Relaxed point defects in TiHf5O12 (P1)

Each is one defect in a periodic cell, named by the atoms that it adds and removes. Nearby atoms may have rearranged, and its site needn't be the most stable one. Unless it was free, the lattice is the bulk crystal's, which may come from another functional.

One interstitial He atom (HeHf5O12Ti), relaxed in r2SCAN with the lattice free:
19
Lattice="0.948 1.261 -5.7106 2.2793 -4.836 -5.5711 -6.5726 0.264 -0.0603" pbc="T T T"
Hf 0.108 -2.951 -9.698
O 2.046 -3.535 -9.285
Ti -3.24 -2.593 -8.151
O -1.343 -3.002 -8.061
O 0.726 -1.408 -8.124
O -3.852 -2.341 -6.512
Hf -0.21 -1.999 -6.441
O -1.676 -0.645 -6.405
O -0.094 -3.964 -5.973
He 0.707 1.014 -5.966
O -3.466 0.766 -5.318
O 0.986 -1.284 -4.944
Hf -3.344 -1.238 -4.894
O -1.519 -2.342 -4.612
Hf -0.218 -0.883 -3.401
O -2.195 -0.188 -3.248
O -3.936 -2.116 -3.105
O -5.407 0.111 -2.243
Hf -3.544 -0.323 -1.605
